Relaxed structures from a DFT study of Mg on Co's site at the prismatic ⟨a⟩ edge dislocation in Co (P63/mmc)

They can include metastable forms and reference structures, such as a clean host or a free molecule. Learned potentials proposed many of the starting structures, and made any amorphous part.

The defect in the dipole's cell (Co647Mg, net moment 1070.2 μB), relaxed in RPBE with the first 420 atoms held:
648
Lattice="34.2018 0 0 1.196 26.1624 0 0 0 8.156" pbc="T T T"
Co 23.13 1.136 0.001
Co 25.724 1.114 0.001
Co 20.522 1.218 0.001
Co 28.325 1.156 0.001
Co 30.947 1.248 0.001
Co 17.907 1.325 0.001
Co 15.282 1.448 0.001
Co 33.582 1.363 0.001
Co 12.645 1.569 0.001
Co 10.004 1.654 0.001
Co 21.863 3.33 0.001
Co 24.433 3.286 0.001
Co 27.003 3.29 0.001
Co 29.584 3.343 0.001
Co 19.279 3.416 0.001
Co 32.184 3.433 0.001
Co 0.604 3.548 0.001
Co 16.681 3.523 0.001
Co 14.055 3.643 0.001
Co 3.256 3.677 0.001
Co 5.948 3.788 0.001
Co 8.689 3.794 0.001
Co 11.393 3.764 0.001
Co 20.625 5.539 0.001
Co 23.17 5.476 0.001
Co 25.712 5.454 0
Co 28.258 5.478 0
Co 30.814 5.542 0
Co 18.069 5.632 0.001
Co 33.387 5.639 0
Co 15.489 5.74 0.001
Co 1.791 5.756 0
Co 4.462 5.893 0
Co 12.86 5.859 0.001
Co 7.307 5.96 0.001
Co 10.089 5.976 0.001
Co 24.451 7.643 0
Co 26.961 7.641 0
Co 21.945 7.691 0.001
Co 29.471 7.686 0
Co 19.448 7.778 0.001
Co 31.973 7.774 0
Co 16.964 7.889 0.001
Co 34.456 7.896 0.001
Co 14.511 8.026 0.001
Co 2.693 8.055 0.001
Co 12.108 8.194 0.001
Co 5.075 8.252 0.001
Co 7.418 8.374 0.002
Co 9.756 8.363 0.001
Co 25.699 9.824 0
Co 28.177 9.848 0
Co 20.755 9.941 0.001
Co 23.222 9.857 0
Co 30.647 9.928 0
Co 33.101 10.05 0.001
Co 18.301 10.056 0.001
Co 1.332 10.203 0.001
Co 15.864 10.191 0.001
Co 13.442 10.341 0.001
Co 24.464 12.03 0
Co 26.921 12.021 0
Co 22.016 12.106 0.001
Co 29.372 12.085 0
Co 19.579 12.227 0.001
Co 31.811 12.207 0.001
Co 17.148 12.363 0.001
Co 25.688 14.207 0
Co 28.122 14.243 0
Co 23.255 14.27 0
Co 20.83 14.395 0.001
Co 30.55 14.361 0
Co 18.404 14.535 0.001
Co 24.494 16.426 0
Co 26.886 16.402 0
Co 29.284 16.504 0
Co 22.092 16.554 0.001
Co 19.679 16.699 0.001
Co 17.246 16.829 0.001
Co 23.391 18.729 0.001
Co 25.705 18.685 0
Co 28.006 18.699 0
Co 30.348 18.81 0.001
Co 21.021 18.854 0.001
Co 18.587 18.973 0.001
Co 22.736 20.983 0.001
Co 25.505 20.987 0.001
Co 28.481 20.964 0.001
Co 31.164 21.04 0.001
Co 20.099 21.076 0.001
Co 17.513 21.182 0.001
Co 24.211 23.03 0.001
Co 26.966 22.966 0.001
Co 21.553 23.127 0.001
Co 29.68 23.074 0.001
Co 18.925 23.246 0.001
Co 32.335 23.191 0.001
Co 16.319 23.366 0.001
Co 25.616 25.117 0.001
Co 28.252 25.14 0.001
Co 22.968 25.197 0.001
Co 30.901 25.236 0.001
Co 20.338 25.301 0.001
Co 17.711 25.425 0.001
Co 33.546 25.354 0.001
Co 15.089 25.548 0.001
Co 21.805 0.52 2.04
Co 24.421 0.459 2.04
Co 27.035 0.479 2.04
Co 19.189 0.621 2.04
Co 29.657 0.562 2.04
Co 16.566 0.744 2.04
Co 32.291 0.679 2.04
Co 13.939 0.867 2.04
Co 11.309 0.97 2.04
Co 23.138 2.623 2.04
Co 25.718 2.604 2.04
Co 28.304 2.644 2.04
Co 20.552 2.698 2.04
Co 30.901 2.732 2.04
Co 17.96 2.802 2.04
Co 33.513 2.845 2.04
Co 15.352 2.922 2.04
Co 1.942 2.969 2.04
Co 12.724 3.042 2.04
Co 4.597 3.087 2.04
Co 10.064 3.137 2.04
Co 7.308 3.195 2.04
Co 21.884 4.802 2.04
Co 24.435 4.759 2.039
Co 26.988 4.764 2.04
Co 29.547 4.817 2.04
Co 19.329 4.884 2.04
Co 32.116 4.905 2.04
Co 0.498 5.011 2.04
Co 16.766 4.986 2.04
Co 3.113 5.12 2.04
Co 14.178 5.092 2.04
Co 5.794 5.2 2.04
Co 8.76 5.176 2.04
Co 11.54 5.184 2.04
Co 23.183 6.936 2.039
Co 25.704 6.915 2.039
Co 28.227 6.94 2.039
Co 20.671 6.998 2.04
Co 30.746 7.003 2.039
Co 18.172 7.089 2.04
Co 33.251 7.098 2.04
Co 1.523 7.213 2.04
Co 15.695 7.195 2.04
Co 3.937 7.349 2.04
Co 13.263 7.314 2.04
Co 10.896 7.438 2.04
Co 6.281 7.463 2.041
Co 8.582 7.479 2.041
Co 21.96 9.141 2.04
Co 24.448 9.093 2.039
Co 26.944 9.091 2.039
Co 29.437 9.137 2.039
Co 19.489 9.227 2.04
Co 31.914 9.225 2.04
Co 17.037 9.339 2.04
Co 34.367 9.346 2.04
Co 2.593 9.495 2.04
Co 14.605 9.47 2.04
Co 12.192 9.616 2.04
Co 23.212 11.297 2.04
Co 25.688 11.263 2.039
Co 28.169 11.288 2.039
Co 20.752 11.383 2.04
Co 30.635 11.369 2.039
Co 18.31 11.501 2.04
Co 33.081 11.494 2.04
Co 15.879 11.634 2.04
Co 26.918 13.445 2.039
Co 21.997 13.539 2.04
Co 24.45 13.456 2.039
Co 29.378 13.515 2.039
Co 31.818 13.644 2.04
Co 19.564 13.668 2.04
Co 17.136 13.806 2.04
Co 25.687 15.6 2.039
Co 28.112 15.644 2.039
Co 23.259 15.68 2.039
Co 20.842 15.829 2.04
Co 30.534 15.785 2.04
Co 18.42 15.979 2.04
Co 24.53 17.805 2.039
Co 26.868 17.79 2.039
Co 29.211 17.906 2.04
Co 22.177 17.977 2.04
Co 19.773 18.144 2.04
Co 24.181 20.189 2.04
Co 26.966 20.205 2.04
Co 21.416 20.31 2.04
Co 29.812 20.266 2.04
Co 18.789 20.428 2.04
Co 22.882 22.404 2.04
Co 25.585 22.369 2.04
Co 28.327 22.375 2.04
Co 20.222 22.526 2.04
Co 31.02 22.483 2.04
Co 17.597 22.646 2.04
Co 24.272 24.513 2.04
Co 26.94 24.482 2.04
Co 21.631 24.599 2.04
Co 29.596 24.552 2.04
Co 18.995 24.721 2.04
Co 32.25 24.669 2.04
Co 16.37 24.843 2.04
Co 23.13 1.136 4.079
Co 25.724 1.114 4.079
Co 20.522 1.218 4.079
Co 28.325 1.156 4.079
Co 30.947 1.248 4.079
Co 17.907 1.325 4.079
Co 15.282 1.448 4.079
Co 33.582 1.363 4.079
Co 12.645 1.569 4.079
Co 10.004 1.654 4.079
Co 21.863 3.33 4.079
Co 24.433 3.286 4.079
Co 27.003 3.29 4.079
Co 29.584 3.343 4.079
Co 19.279 3.416 4.079
Co 32.184 3.433 4.079
Co 0.604 3.548 4.078
Co 16.681 3.523 4.079
Co 14.055 3.643 4.079
Co 3.256 3.677 4.079
Co 5.948 3.788 4.079
Co 8.689 3.794 4.079
Co 11.393 3.764 4.079
Co 20.625 5.539 4.079
Co 23.17 5.476 4.079
Co 25.712 5.454 4.078
Co 28.258 5.478 4.078
Co 30.814 5.542 4.078
Co 18.069 5.632 4.079
Co 33.387 5.639 4.078
Co 15.489 5.74 4.079
Co 1.791 5.756 4.078
Co 4.462 5.893 4.078
Co 12.86 5.859 4.079
Co 7.307 5.96 4.079
Co 10.089 5.976 4.079
Co 24.451 7.643 4.078
Co 26.961 7.641 4.078
Co 21.945 7.691 4.079
Co 29.471 7.686 4.078
Co 19.448 7.778 4.079
Co 31.973 7.774 4.078
Co 16.964 7.889 4.079
Co 34.456 7.897 4.079
Co 14.511 8.026 4.079
Co 2.693 8.055 4.079
Co 12.108 8.194 4.079
Co 5.075 8.252 4.079
Co 7.418 8.374 4.08
Co 9.756 8.363 4.079
Co 25.699 9.824 4.078
Co 28.177 9.848 4.078
Co 20.755 9.941 4.079
Co 23.222 9.857 4.078
Co 30.647 9.928 4.078
Co 33.101 10.05 4.079
Co 18.301 10.056 4.079
Co 1.332 10.203 4.079
Co 15.864 10.191 4.079
Co 13.442 10.341 4.079
Co 24.464 12.03 4.078
Co 26.921 12.021 4.078
Co 22.016 12.106 4.079
Co 29.372 12.085 4.078
Co 19.579 12.227 4.079
Co 31.811 12.207 4.079
Co 17.148 12.363 4.079
Co 25.688 14.207 4.078
Co 28.122 14.243 4.078
Co 23.255 14.27 4.078
Co 20.83 14.395 4.079
Co 30.55 14.361 4.078
Co 18.404 14.535 4.079
Co 24.494 16.426 4.078
Co 26.886 16.402 4.078
Co 29.284 16.504 4.078
Co 22.092 16.554 4.079
Co 19.679 16.699 4.079
Co 17.246 16.829 4.079
Co 23.391 18.729 4.079
Co 25.705 18.685 4.078
Co 28.006 18.699 4.078
Co 30.348 18.81 4.079
Co 21.021 18.854 4.079
Co 18.587 18.973 4.079
Co 22.736 20.983 4.079
Co 25.505 20.987 4.079
Co 28.481 20.964 4.079
Co 31.164 21.04 4.079
Co 20.099 21.076 4.079
Co 17.513 21.182 4.079
Co 24.211 23.03 4.079
Co 26.966 22.966 4.079
Co 21.553 23.127 4.079
Co 29.68 23.074 4.079
Co 18.925 23.246 4.079
Co 32.335 23.191 4.079
Co 16.319 23.366 4.079
Co 25.616 25.117 4.079
Co 28.252 25.14 4.079
Co 22.968 25.197 4.079
Co 30.901 25.236 4.079
Co 20.338 25.301 4.079
Co 17.711 25.425 4.079
Co 33.546 25.354 4.079
Co 15.089 25.548 4.079
Co 21.805 0.52 6.118
Co 24.421 0.459 6.118
Co 27.035 0.479 6.118
Co 19.189 0.621 6.118
Co 29.657 0.562 6.118
Co 16.566 0.744 6.118
Co 32.291 0.679 6.118
Co 13.939 0.867 6.118
Co 11.309 0.97 6.118
Co 23.138 2.623 6.118
Co 25.718 2.604 6.118
Co 28.304 2.644 6.118
Co 20.552 2.698 6.118
Co 30.901 2.732 6.118
Co 17.96 2.802 6.118
Co 33.513 2.845 6.118
Co 15.352 2.922 6.118
Co 1.942 2.969 6.118
Co 12.724 3.042 6.118
Co 4.597 3.087 6.118
Co 10.064 3.137 6.118
Co 7.308 3.195 6.118
Co 21.884 4.802 6.118
Co 24.435 4.759 6.117
Co 26.988 4.764 6.118
Co 29.547 4.817 6.118
Co 19.329 4.884 6.118
Co 32.116 4.905 6.118
Co 0.498 5.011 6.118
Co 16.766 4.986 6.118
Co 3.113 5.12 6.118
Co 14.178 5.092 6.118
Co 5.794 5.2 6.118
Co 8.76 5.176 6.118
Co 11.54 5.184 6.118
Co 23.183 6.936 6.117
Co 25.704 6.915 6.117
Co 28.227 6.94 6.117
Co 20.671 6.998 6.118
Co 30.746 7.003 6.117
Co 18.172 7.089 6.118
Co 33.251 7.098 6.118
Co 1.523 7.213 6.118
Co 15.695 7.195 6.118
Co 3.937 7.349 6.118
Co 13.263 7.314 6.118
Co 10.896 7.438 6.118
Co 6.281 7.463 6.119
Co 8.582 7.479 6.119
Co 21.96 9.141 6.118
Co 24.448 9.093 6.117
Co 26.944 9.091 6.117
Co 29.437 9.137 6.117
Co 19.489 9.227 6.118
Co 31.914 9.225 6.118
Co 17.037 9.339 6.118
Co 34.367 9.346 6.118
Co 2.593 9.495 6.118
Co 14.605 9.47 6.118
Co 12.192 9.616 6.118
Co 23.212 11.297 6.118
Co 25.688 11.263 6.117
Co 28.169 11.288 6.117
Co 20.752 11.383 6.118
Co 30.635 11.369 6.117
Co 18.31 11.501 6.118
Co 33.081 11.494 6.118
Co 15.879 11.634 6.118
Co 26.918 13.445 6.117
Co 21.997 13.539 6.118
Co 24.45 13.456 6.117
Co 29.378 13.515 6.117
Co 31.818 13.644 6.118
Co 19.564 13.668 6.118
Co 17.136 13.806 6.118
Co 25.687 15.6 6.117
Co 28.112 15.644 6.117
Co 23.259 15.68 6.117
Co 20.842 15.829 6.118
Co 30.534 15.785 6.118
Co 18.42 15.979 6.118
Co 24.53 17.805 6.117
Co 26.868 17.79 6.117
Co 29.211 17.906 6.117
Co 22.177 17.977 6.118
Co 19.773 18.144 6.118
Co 24.181 20.189 6.118
Co 26.966 20.205 6.118
Co 21.416 20.31 6.118
Co 29.812 20.266 6.118
Co 18.789 20.428 6.118
Co 22.882 22.404 6.118
Co 25.585 22.369 6.118
Co 28.327 22.375 6.118
Co 20.222 22.526 6.118
Co 31.02 22.483 6.118
Co 17.597 22.646 6.118
Co 24.272 24.513 6.118
Co 26.94 24.482 6.118
Co 21.631 24.599 6.118
Co 29.596 24.552 6.118
Co 18.995 24.721 6.118
Co 32.25 24.669 6.118
Co 16.37 24.843 6.118
Co 2.027 1.491 0.001
Co 4.681 1.608 0.001
Co 7.336 1.68 0.001
Co 3.749 10.371 0.002
Co 6.171 10.512 0.002
Co 11.026 10.486 0.002
Co 8.598 10.56 0.002
Co 34.24 12.359 0.001
Co 2.465 12.514 0.001
Co 14.72 12.501 0.001
Co 4.904 12.639 0.001
Co 12.286 12.628 0.001
Co 7.365 12.707 0.004
Co 9.835 12.704 0.001
Co 32.974 14.515 0.001
Co 1.203 14.665 0.001
Co 15.973 14.668 0.001
Co 3.649 14.793 0.004
Co 13.531 14.785 0.001
Co 6.112 14.857 0.005
Co 8.595 14.884 0.004
Co 11.069 14.871 0.004
Co 31.691 16.663 0.001
Co 34.118 16.813 0.001
Co 2.371 16.936 0.004
Co 14.794 16.94 0.001
Co 12.32 17.026 0.004
Co 32.757 18.947 0.002
Co 1.022 19.063 0.001
Co 16.113 19.079 0.002
Co 3.516 19.165 0.005
Co 11.117 19.236 0.005
Co 13.619 19.17 0.001
Co 33.775 21.15 0.001
Co 2.15 21.262 0.004
Co 14.956 21.285 0.001
Co 4.711 21.356 0.006
Co 9.864 21.417 0.006
Co 12.408 21.371 0.004
Co 34.96 23.319 0.001
Co 3.369 23.436 0.001
Co 5.975 23.513 0.004
Co 11.148 23.549 0.001
Co 13.732 23.473 0.001
Co 8.56 23.555 0.004
Co 1.982 25.484 0.002
Co 4.62 25.598 0.001
Co 12.476 25.65 0.002
Co 7.243 25.682 0.001
Co 9.857 25.705 0.001
Co 7.338 17.038 0.066
Co 6.016 19.242 0.07
Co 8.614 19.267 0.068
Co 0.73 0.808 2.04
Co 3.377 0.924 2.04
Co 6.025 1.021 2.04
Co 8.661 1.047 2.04
Co 5 9.654 2.04
Co 9.791 9.739 2.04
Co 7.399 9.759 2.041
Co 1.309 11.643 2.04
Co 3.732 11.796 2.04
Co 13.455 11.773 2.04
Co 6.16 11.914 2.041
Co 11.03 11.895 2.04
Co 8.597 11.953 2.041
Co 34.245 13.8 2.04
Co 14.706 13.942 2.04
Co 2.471 13.952 2.041
Co 4.907 14.069 2.041
Co 7.362 14.136 2.041
Co 9.822 14.13 2.041
Co 12.269 14.062 2.04
Co 32.951 15.955 2.04
Co 1.181 16.107 2.041
Co 15.982 16.112 2.04
Co 3.637 16.235 2.041
Co 13.529 16.226 2.04
Co 6.095 16.304 2.041
Co 8.594 16.33 2.041
Co 11.059 16.311 2.041
Co 31.589 18.102 2.04
Co 17.32 18.278 2.04
Co 34.023 18.261 2.041
Co 2.299 18.386 2.041
Co 14.839 18.389 2.04
Co 4.793 18.47 2.041
Co 7.32 18.525 2.041
Co 9.847 18.517 2.041
Co 12.346 18.475 2.041
Co 32.483 20.403 2.04
Co 16.213 20.536 2.04
Co 35.087 20.522 2.041
Co 3.457 20.622 2.041
Co 13.66 20.628 2.04
Co 6.016 20.703 2.041
Co 8.573 20.727 2.041
Co 11.117 20.692 2.041
Co 33.671 22.612 2.04
Co 2.088 22.731 2.041
Co 4.688 22.827 2.041
Co 12.421 22.84 2.04
Co 15.001 22.752 2.04
Co 7.276 22.869 2.041
Co 9.852 22.887 2.041
Co 34.894 24.799 2.04
Co 3.327 24.917 2.04
Co 5.953 25.006 2.041
Co 11.15 25.034 2.04
Co 13.758 24.951 2.04
Co 8.554 25.05 2.04
Co 7.337 17.038 4.016
Co 6.016 19.241 4.014
Co 8.615 19.268 4.014
Co 2.027 1.491 4.079
Co 4.681 1.608 4.079
Co 7.336 1.68 4.079
Co 3.749 10.371 4.079
Co 6.171 10.512 4.08
Co 11.026 10.486 4.079
Co 8.598 10.56 4.08
Co 34.24 12.359 4.079
Co 2.465 12.514 4.079
Co 14.72 12.501 4.079
Co 4.904 12.639 4.08
Co 12.286 12.628 4.079
Co 7.365 12.707 4.077
Co 9.835 12.704 4.08
Co 32.974 14.515 4.079
Co 1.202 14.665 4.08
Co 15.973 14.668 4.079
Co 3.649 14.793 4.077
Co 13.531 14.785 4.08
Co 6.112 14.857 4.077
Co 8.595 14.885 4.077
Co 11.069 14.871 4.077
Co 31.691 16.663 4.079
Co 34.118 16.813 4.079
Co 2.371 16.936 4.077
Co 14.794 16.94 4.079
Co 4.854 17.03 4.103
Co 12.32 17.026 4.077
Co 9.824 17.078 4.103
Co 32.757 18.947 4.079
Co 1.022 19.063 4.08
Co 16.113 19.079 4.079
Co 3.516 19.165 4.077
Co 11.116 19.236 4.076
Co 13.619 19.17 4.08
Co 33.775 21.15 4.079
Co 2.15 21.262 4.077
Co 14.956 21.285 4.079
Co 4.711 21.356 4.076
Co 7.291 21.383 4.107
Co 9.864 21.417 4.075
Co 12.408 21.371 4.077
Co 34.96 23.319 4.079
Co 3.368 23.436 4.079
Co 5.975 23.513 4.077
Co 11.148 23.549 4.08
Co 13.732 23.473 4.079
Co 8.56 23.555 4.077
Co 1.982 25.484 4.079
Co 4.62 25.598 4.079
Co 12.476 25.65 4.079
Co 7.243 25.682 4.08
Co 9.857 25.705 4.079
Co 0.729 0.809 6.118
Co 3.376 0.926 6.118
Co 6.025 1.023 6.118
Co 8.662 1.049 6.118
Co 5 9.652 6.118
Co 9.792 9.737 6.118
Co 7.399 9.757 6.119
Co 1.308 11.643 6.118
Co 3.73 11.792 6.118
Co 13.456 11.773 6.118
Co 6.16 11.911 6.119
Co 8.598 11.95 6.119
Co 11.032 11.891 6.118
Co 34.244 13.799 6.118
Co 14.707 13.941 6.118
Co 2.47 13.95 6.118
Co 4.904 14.065 6.119
Co 7.363 14.115 6.119
Co 9.825 14.125 6.119
Co 12.27 14.06 6.118
Co 32.949 15.955 6.118
Co 1.177 16.108 6.118
Co 15.984 16.111 6.118
Co 3.622 16.226 6.119
Co 6.088 16.246 6.119
Co 13.533 16.226 6.118
Co 8.601 16.275 6.119
Co 11.074 16.302 6.119
Co 31.588 18.102 6.118
Co 17.321 18.279 6.118
Co 34.017 18.262 6.118
Co 2.291 18.386 6.119
Co 14.845 18.388 6.118
Co 4.739 18.49 6.119
Mg 7.319 18.535 6.12
Co 9.9 18.534 6.118
Co 12.353 18.475 6.118
Co 32.481 20.403 6.118
Co 16.215 20.536 6.118
Co 35.083 20.523 6.119
Co 3.439 20.631 6.119
Co 13.664 20.629 6.118
Co 5.966 20.742 6.117
Co 11.134 20.702 6.119
Co 8.621 20.77 6.119
Co 33.669 22.613 6.118
Co 2.084 22.734 6.118
Co 4.682 22.835 6.119
Co 12.425 22.842 6.118
Co 15.003 22.753 6.118
Co 7.276 22.89 6.119
Co 9.857 22.895 6.119
Co 34.893 24.8 6.118
Co 3.322 24.923 6.118
Co 5.95 25.01 6.118
Co 11.154 25.039 6.118
Co 13.759 24.953 6.118
Co 8.557 25.054 6.118
Co 4.854 17.03 8.134
Co 9.824 17.078 8.135
Co 7.291 21.383 8.131

The defect in the perfect supercell (Co255Mg, net moment 420.9 μB), relaxed in RPBE with the first 38 atoms held:
256
Lattice="20.1267 0 0 10.0633 17.4302 0 0 0 8.156" pbc="T T T"
Co 10.063 1.453 0
Co 10.063 5.81 0
Co 8.805 7.989 0
Co 11.321 7.989 0
Co 15.095 10.168 0
Co 25.159 10.168 0
Co 18.869 12.346 0
Co 21.385 12.346 0
Co 20.127 14.525 0
Co 10.063 2.905 2.039
Co 10.063 7.263 2.039
Co 6.29 9.441 2.039
Co 13.837 9.441 2.039
Co 17.611 11.62 2.039
Co 20.127 11.62 2.039
Co 22.643 11.62 2.039
Co 18.869 13.799 2.039
Co 21.385 13.799 2.039
Co 20.127 15.978 2.039
Co 10.063 1.453 4.078
Co 10.063 5.81 4.078
Co 8.805 7.989 4.078
Co 11.321 7.989 4.078
Co 15.095 10.168 4.078
Co 25.159 10.168 4.078
Co 18.869 12.346 4.078
Co 21.385 12.346 4.078
Co 20.127 14.525 4.078
Co 10.063 2.905 6.117
Co 10.063 7.263 6.117
Co 6.29 9.441 6.117
Co 13.837 9.441 6.117
Co 17.611 11.62 6.117
Co 20.127 11.62 6.117
Co 22.643 11.62 6.117
Co 18.869 13.799 6.117
Co 21.385 13.799 6.117
Co 20.127 15.978 6.117
Co 2.588 1.438 0
Co 17.543 1.44 -0.001
Co 5.05 1.453 0
Co 7.558 1.454 0
Co 12.572 1.455 0
Co 15.081 1.454 0
Co 3.79 3.641 -0.001
Co 6.295 3.633 0
Co 8.809 3.633 0
Co 11.321 3.634 0
Co 13.834 3.634 0
Co 16.34 3.641 -0.001
Co 21.409 3.701 0.001
Co 5.036 5.814 0
Co 7.55 5.812 0
Co 12.578 5.812 0
Co 15.093 5.815 0
Co 17.605 5.825 -0.001
Co 20.128 5.837 0
Co 22.652 5.825 0
Co 6.293 7.991 0
Co 13.836 7.99 0
Co 16.349 7.997 0
Co 18.868 7.998 0
Co 21.388 7.998 0
Co 23.907 7.997 0
Co 7.55 10.167 0
Co 10.065 10.166 0
Co 12.58 10.166 0
Co 17.611 10.171 0
Co 20.128 10.172 0
Co 22.645 10.172 0
Co 8.806 12.343 0
Co 11.325 12.343 0
Co 13.842 12.339 0
Co 16.356 12.345 0
Co 23.901 12.346 0
Co 26.415 12.339 0
Co 10.065 14.51 0
Co 12.589 14.513 -0.001
Co 15.103 14.52 0
Co 17.615 14.524 0
Co 22.642 14.525 0
Co 25.155 14.521 0
Co 27.668 14.513 0
Co 13.861 16.692 -0.001
Co 16.363 16.702 0
Co 18.874 16.704 0
Co 21.384 16.705 0
Co 23.895 16.703 0
Co 26.396 16.692 0
Co 28.887 16.651 0.001
Co 3.79 0.717 2.041
Co 6.295 0.724 2.038
Co 8.806 0.725 2.039
Co 11.317 0.726 2.039
Co 13.828 0.725 2.039
Co 16.333 0.718 2.043
Co 2.503 2.898 2.014
Co 5.027 2.903 2.041
Co 7.546 2.904 2.039
Co 12.577 2.905 2.039
Co 15.095 2.904 2.041
Co 17.619 2.898 2.017
Co 3.769 5.081 2.041
Co 6.287 5.082 2.038
Co 8.803 5.083 2.039
Co 11.319 5.084 2.039
Co 13.835 5.083 2.038
Co 16.352 5.082 2.041
Co 18.864 5.103 2.042
Co 21.384 5.103 2.041
Co 5.03 7.262 2.039
Co 7.546 7.261 2.039
Co 12.577 7.262 2.039
Co 15.093 7.262 2.039
Co 17.606 7.269 2.038
Co 20.125 7.274 2.042
Co 22.643 7.269 2.038
Co 8.804 9.44 2.039
Co 11.32 9.44 2.039
Co 16.351 9.443 2.039
Co 18.866 9.446 2.039
Co 21.384 9.446 2.039
Co 23.9 9.442 2.039
Co 7.547 11.619 2.039
Co 10.062 11.619 2.038
Co 12.578 11.619 2.039
Co 15.096 11.618 2.039
Co 25.156 11.617 2.039
Co 8.805 13.8 2.041
Co 11.319 13.8 2.041
Co 13.841 13.792 2.038
Co 16.356 13.795 2.039
Co 23.896 13.795 2.039
Co 26.41 13.792 2.039
Co 10.062 15.988 2.016
Co 12.594 15.965 2.042
Co 15.104 15.97 2.041
Co 17.614 15.975 2.039
Co 22.637 15.976 2.039
Co 25.146 15.971 2.041
Co 27.657 15.965 2.042
Co 1.29 0.706 2.101
Co 18.833 0.705 2.1
Co 20.125 2.943 2.101
Co 2.533 1.458 4.077
Co 5.042 1.453 4.078
Co 7.552 1.455 4.078
Co 12.577 1.455 4.078
Co 15.088 1.454 4.078
Co 17.598 1.459 4.078
Co 20.128 1.454 4.078
Co 3.773 3.631 4.078
Co 6.292 3.633 4.078
Co 8.807 3.632 4.078
Co 11.323 3.633 4.078
Co 13.838 3.634 4.078
Co 16.356 3.632 4.077
Co 18.859 3.644 4.077
Co 21.398 3.644 4.077
Co 5.034 5.811 4.078
Co 7.549 5.811 4.078
Co 12.58 5.812 4.078
Co 15.095 5.812 4.078
Co 17.608 5.819 4.077
Co 20.128 5.819 4.078
Co 22.648 5.819 4.078
Co 6.292 7.99 4.078
Co 13.837 7.99 4.078
Co 16.352 7.993 4.078
Co 18.868 7.994 4.078
Co 21.388 7.995 4.078
Co 23.904 7.992 4.078
Co 7.55 10.168 4.078
Co 10.065 10.168 4.078
Co 12.58 10.167 4.078
Co 17.611 10.17 4.078
Co 20.128 10.17 4.078
Co 22.645 10.17 4.078
Co 8.808 12.346 4.078
Co 11.323 12.346 4.078
Co 13.84 12.344 4.078
Co 16.355 12.346 4.078
Co 23.902 12.347 4.078
Co 26.418 12.344 4.078
Co 10.066 14.528 4.078
Co 12.585 14.518 4.077
Co 15.1 14.522 4.078
Co 17.614 14.525 4.078
Co 22.643 14.526 4.078
Co 25.158 14.523 4.078
Co 27.672 14.519 4.078
Co 11.328 16.689 4.077
Co 13.846 16.701 4.078
Co 16.36 16.704 4.078
Co 18.872 16.704 4.078
Co 21.385 16.705 4.078
Co 23.898 16.705 4.078
Co 26.413 16.702 4.078
Co 28.931 16.69 4.078
Co 1.291 0.705 6.051
Co 3.79 0.717 6.113
Co 6.295 0.724 6.117
Co 8.806 0.725 6.116
Co 11.317 0.726 6.116
Co 13.828 0.725 6.117
Co 16.333 0.718 6.113
Co 18.832 0.706 6.054
Co 2.503 2.898 6.138
Co 5.027 2.903 6.114
Co 7.546 2.904 6.117
Co 12.577 2.905 6.117
Co 15.095 2.904 6.115
Co 17.619 2.898 6.14
Co 20.124 2.944 6.051
Co 3.77 5.081 6.114
Co 6.287 5.082 6.117
Co 8.803 5.083 6.117
Co 11.319 5.084 6.117
Co 13.835 5.083 6.117
Co 16.352 5.082 6.114
Co 18.864 5.103 6.114
Co 21.384 5.103 6.112
Co 5.03 7.262 6.117
Co 7.546 7.261 6.117
Co 12.577 7.262 6.117
Co 15.093 7.262 6.117
Co 17.606 7.269 6.117
Co 20.125 7.274 6.114
Co 22.643 7.269 6.117
Co 8.804 9.44 6.117
Co 11.32 9.44 6.117
Co 16.351 9.443 6.116
Co 18.866 9.446 6.117
Co 21.384 9.446 6.117
Co 23.9 9.442 6.116
Co 7.547 11.619 6.117
Co 10.062 11.619 6.117
Co 12.578 11.618 6.117
Co 15.096 11.618 6.116
Co 25.156 11.617 6.116
Co 8.805 13.8 6.115
Co 11.319 13.8 6.114
Co 13.841 13.792 6.117
Co 16.356 13.795 6.117
Co 23.896 13.795 6.117
Co 26.41 13.792 6.117
Co 10.062 15.988 6.139
Co 12.594 15.965 6.113
Co 15.104 15.97 6.114
Co 17.614 15.975 6.117
Co 22.637 15.976 6.117
Co 25.146 15.971 6.114
Co 27.657 15.965 6.113
Mg 20.129 1.454 8.154
Co 18.849 3.701 8.155
Co 11.372 16.651 8.155
